Relaxed point defects in Sr2MnFeO6 (P4/mmm)

Each is one defect in a periodic cell, named by the atoms that it adds and removes. Nearby atoms may have rearranged, and its site needn't be the most stable one. Unless it was free, the lattice is the bulk crystal's, which may come from another functional.

One O vacancy (Fe8Mn8O47Sr16, net moment 58.2 μB), relaxed in r2SCAN+U:
79
Lattice="-7.6451 -7.6451 0 0 7.6451 7.7039 -15.2902 15.2902 15.4077" pbc="T T T"
O -7.645 -3.943 2.01
Fe -7.645 -3.701 3.852
O -7.645 -1.842 3.852
O -5.77 0.005 3.852
Fe -3.83 0.009 3.852
O -3.852 1.911 3.852
O -1.847 3.701 3.852
Fe -3.83 3.814 3.852
O -11.446 -0.006 5.802
Sr -9.557 1.911 5.798
Sr -5.733 1.911 5.798
O -3.845 3.829 5.802
Sr -5.719 5.722 5.808
Sr -1.926 5.745 5.808
O -7.645 0.018 5.857
O -7.645 3.805 5.857
O -13.381 -0.009 7.663
Mn -7.645 0.011 7.693
O -11.468 1.911 7.704
O -7.645 1.911 7.744
O -9.554 3.832 7.745
Mn -7.645 3.812 7.693
O -5.736 3.832 7.745
Mn -3.823 3.828 7.704
O -7.645 5.734 7.704
O -3.823 5.734 7.704
Mn -3.823 7.639 7.704
O -1.909 7.636 7.745
Mn -7.645 7.656 7.715
Sr -13.378 1.911 9.609
Sr -9.622 1.911 9.559
O -11.49 3.829 9.605
Sr -9.571 5.745 9.599
Sr -5.719 5.745 9.599
O -3.845 7.639 9.605
O -7.645 7.663 9.551
O -15.29 5.665 11.556
O -11.468 5.734 11.556
Fe -15.29 7.523 11.556
O -9.521 7.65 11.556
Fe -11.46 7.654 11.556
Fe -7.645 7.678 11.556
O -13.444 7.766 11.556
O -11.438 9.556 11.556
O -7.645 9.556 11.556
Fe -7.645 11.435 11.556
Fe -11.46 11.459 11.556
O -9.521 11.463 11.556
O -5.77 11.463 11.556
O -15.29 7.765 13.398
O -19.135 7.639 13.506
O -11.446 11.474 13.506
Sr -13.364 13.39 13.512
Sr -9.571 13.367 13.512
Sr -17.267 9.556 13.553
Sr -13.313 9.556 13.553
O -17.199 7.636 15.367
O -19.113 9.556 15.408
O -15.29 9.556 15.368
O -17.199 11.477 15.367
Mn -15.29 11.457 15.419
O -13.381 11.477 15.367
Mn -11.468 11.473 15.408
O -15.29 13.379 15.408
O -11.468 13.379 15.408
O -13.381 15.281 15.449
Mn -11.468 15.284 15.408
Sr -20.959 9.556 17.262
Sr -17.202 9.556 17.313
O -15.29 11.45 17.254
O -19.091 11.474 17.309
Sr -17.216 13.367 17.303
Sr -13.364 13.367 17.303
O -11.446 15.284 17.309
O -15.29 15.41 17.418
O -19.113 13.379 19.26
O -17.137 15.411 19.26
O -13.444 18.992 19.26
O -15.29 18.993 21.102
